Relaxed crystal structures

CdMnS2 (P3m1), relaxed in r2SCAN:
{"group": "P3m1", "cell": {"a": 4.047, "c": 6.617}, "sites": [["Mn", "1b", "1/3", "2/3", 0], ["S", "1b", "1/3", "2/3", 0.3649], ["Cd", "1c", "2/3", "1/3", 0.508], ["S", "1c", "2/3", "1/3", 0.8927]]}

CdCoS2 (P3m1), relaxed in r2SCAN:
{"group": "P3m1", "cell": {"a": 3.913, "c": 6.544}, "sites": [["Co", "1b", "1/3", "2/3", 0], ["S", "1b", "1/3", "2/3", 0.3488], ["Cd", "1c", "2/3", "1/3", 0.5123], ["S", "1c", "2/3", "1/3", 0.8982]]}

CdFeInS4 (P3m1), relaxed in r2SCAN:
{"group": "P3m1", "cell": {"a": 3.967, "c": 11.169}, "sites": [["S", "1c", "2/3", "1/3", 0.12], ["Fe", "1b", "1/3", "2/3", 0.1146], ["S", "1b", "1/3", "2/3", 0.3356], ["In", "1a", 0, 0, 0.4555], ["S", "1c", "2/3", "1/3", 0.5779], ["Cd", "1c", "2/3", "1/3", 0.8037], ["S", "1b", "1/3", "2/3", 0.8951]]}

CdFeInS4 (P3m1), relaxed in r2SCAN:
{"group": "P3m1", "cell": {"a": 3.884, "c": 12.531}, "sites": [["S", "1c", "2/3", "1/3", 0.12], ["Fe", "1b", "1/3", "2/3", 0.1747], ["S", "1b", "1/3", "2/3", 0.3491], ["Cd", "1a", 0, 0, 0.4647], ["S", "1c", "2/3", "1/3", 0.5783], ["In", "1c", "2/3", "1/3", 0.7688], ["S", "1b", "1/3", "2/3", 0.8585]]}

CdZn2MnS4 (P3m1), relaxed in r2SCAN:
{"group": "P3m1", "cell": {"a": 3.91, "c": 12.963}, "sites": [["Mn", "1b", "1/3", "2/3", 0], ["S", "1b", "1/3", "2/3", 0.1864], ["Zn", "1c", "2/3", "1/3", 0.2436], ["S", "1c", "2/3", "1/3", 0.4231], ["Cd", "1b", "1/3", "2/3", 0.5039], ["S", "1b", "1/3", "2/3", 0.6993], ["Zn", "1c", "2/3", "1/3", 0.7562], ["S", "1c", "2/3", "1/3", 0.9364]]}

MgCdFe2S5 (P3m1), relaxed in r2SCAN:
{"group": "P3m1", "cell": {"a": 3.763, "c": 15.162}, "sites": [["S", "1a", 0, 0, 0.1047], ["Fe", "1b", "1/3", "2/3", 0.1554], ["S", "1b", "1/3", "2/3", 0.2992], ["Cd", "1a", 0, 0, 0.3975], ["S", "1c", "2/3", "1/3", 0.5051], ["Mg", "1b", "1/3", "2/3", 0.6034], ["S", "1a", 0, 0, 0.6924], ["Fe", "1a", 0, 0, 0.8368], ["S", "1b", "1/3", "2/3", 0.8879]]}

CdFe2S4 (P-421m), relaxed in r2SCAN:
{"group": "P-42_1m", "cell": {"a": 5.45, "c": 10.598}, "sites": [["Fe", "2a", 0, 0, 0], ["Cd", "2b", 0, 0, 0.5], ["Fe", "2c", 0, 0.5, 0.2429], ["S", "4e", 0.2406, 0.7406, 0.1122], ["S", "4e", 0.252, 0.752, 0.6535]]}

CdFe3S4 (P-43m), relaxed in r2SCAN:
{"group": "P-43m", "cell": {"a": 5.491}, "sites": [["Cd", "1a", 0, 0, 0], ["Fe", "3c", 0, 0.5, 0.5], ["S", "4e", 0.2648, 0.2648, 0.2648]]}

CdMn3S4 (I-42m), relaxed in r2SCAN:
{"group": "I-42m", "cell": {"a": 5.641, "c": 11.232}, "sites": [["Cd", "2a", 0, 0, 0], ["Mn", "2b", 0, 0, 0.5], ["Mn", "4d", 0, 0.5, 0.25], ["S", "8i", 0.2609, 0.2609, 0.1296]]}

CdMn3S4 (Pmn21), relaxed in r2SCAN:
{"group": "Pmn2_1", "cell": {"a": 7.982, "b": 6.897, "c": 6.516}, "sites": [["Cd", "2a", 0, 0.835, 0], ["Mn", "2a", 0, 0.1716, 0.5004], ["Mn", "4b", 0.2511, 0.3344, -0.0016], ["S", "2a", 0, 0.838, 0.3918], ["S", "2a", 0, 0.1824, 0.869], ["S", "4b", 0.2406, 0.339, 0.3682]]}

CdMn3S4 (Cmmm), relaxed in r2SCAN:
{"group": "Cmmm", "cell": {"a": 10.513, "b": 7.444, "c": 3.708}, "sites": [["Cd", "2a", 0, 0, 0], ["Mn", "2b", 0.5, 0, 0], ["Mn", "4f", 0.25, 0.25, 0.5], ["S", "4g", 0.255, 0, 0], ["S", "4j", 0, 0.2599, 0.5]]}
